Relaxed surfaces of SmAu3Pd2 (Imm2)

Miller indices refer to the conventional cell with roughly a = 5.4 Å, b = 5.4 Å, c = 7.6 Å. A slab's termination, or an adsorbate's site, needn't be the most stable one. Unless it was free, the lattice is the bulk crystal's, which may come from another functional.

A (101) slab (6 Au, 4 Pd and 2 Sm atoms), relaxed in RPBE with the first 6 atoms held:
12
Lattice="5.4988 0 0 2.6883 4.7968 0 0 0 22.7533" pbc="T T F"
Sm 2.749 1.611 9.393
Au 8.184 4.795 9.977
Au 5.444 3.19 10.544
Au 1.366 0.801 12.212
Pd 4.125 0.802 12.21
Pd 2.716 3.206 12.21
Au 6.899 4.042 7.612
Pd 5.569 1.681 7.849
Pd 4.189 4.036 7.849
Sm 5.48 3.211 13.707
Au 2.84 1.664 14.6
Au 8.122 4.759 14.686

A (101) slab (6 Au, 4 Pd and 2 Sm atoms), relaxed in RPBE with the first 6 atoms held:
12
Lattice="5.4988 0 0 2.6883 4.7968 0 0 0 22.7533" pbc="T T F"
Au 6.899 4.042 6.362
Pd 5.569 1.681 6.599
Pd 4.189 4.036 6.599
Sm 2.749 1.611 8.143
Au 8.184 4.795 8.727
Au 5.444 3.19 9.294
Pd 4.065 0.775 10.935
Pd 2.663 3.167 10.935
Au 1.335 0.782 11.035
Sm 5.447 3.191 12.457
Au 2.875 1.684 13.37
Au 8.02 4.699 13.443

A (101) slab with C added as an adsorbate (6 Au, 1 C, 4 Pd and 2 Sm atoms), relaxed in RPBE with the first 6 atoms held:
13
Lattice="5.4988 0 0 2.6883 4.7968 0 0 0 22.7533" pbc="T T F"
Au 8.122 4.759 6.817
Au 2.84 1.664 6.903
Sm 5.48 3.211 7.796
Au 1.366 0.801 9.291
Pd 4.125 0.802 9.294
Pd 2.716 3.206 9.294
Au 5.46 3.199 10.871
Au 8.135 4.765 11.584
Sm 2.755 1.613 12.036
Pd 5.506 1.601 13.84
Pd 4.09 4.017 13.838
Au 6.886 4.032 13.99
C 5.347 3.131 14.957

A (101) slab with CH3 added as an adsorbate (6 Au, 1 C, 3 H, 4 Pd and 2 Sm atoms), relaxed in RPBE with the first 6 atoms held:
16
Lattice="5.4988 0 0 2.6883 4.7968 0 0 0 22.7533" pbc="T T F"
Au 6.899 4.042 6.362
Pd 5.569 1.681 6.599
Pd 4.189 4.036 6.599
Sm 2.749 1.611 8.143
Au 8.184 4.795 8.727
Au 5.444 3.19 9.294
Au 1.357 0.794 10.993
Pd 4.071 0.787 10.956
Pd 2.675 3.167 10.956
Sm 5.419 3.175 12.42
Au 8.088 4.738 13.382
Au 2.714 1.591 13.462
C 2.674 1.561 15.588
H 2.557 0.53 15.943
H 3.619 1.972 15.963
H 1.839 2.171 15.95

A (101) slab with CH3 added as an adsorbate (6 Au, 1 C, 3 H, 4 Pd and 2 Sm atoms), relaxed in RPBE with the first 6 atoms held:
16
Lattice="5.4988 0 0 2.6883 4.7968 0 0 0 22.7533" pbc="T T F"
Au 8.122 4.759 6.817
Au 2.84 1.664 6.903
Sm 5.48 3.211 7.796
Au 1.366 0.801 9.291
Pd 4.125 0.802 9.294
Pd 2.716 3.206 9.294
Au 5.423 3.169 10.814
Au 2.736 4.789 11.601
Sm 2.751 1.629 12.087
Au 6.452 3.826 13.581
Pd 5.15 1.432 13.854
Pd 3.73 3.754 13.967
C 4.247 2.706 15.786
H 4.979 1.909 16.032
H 3.255 2.372 16.123
H 4.574 3.602 16.336
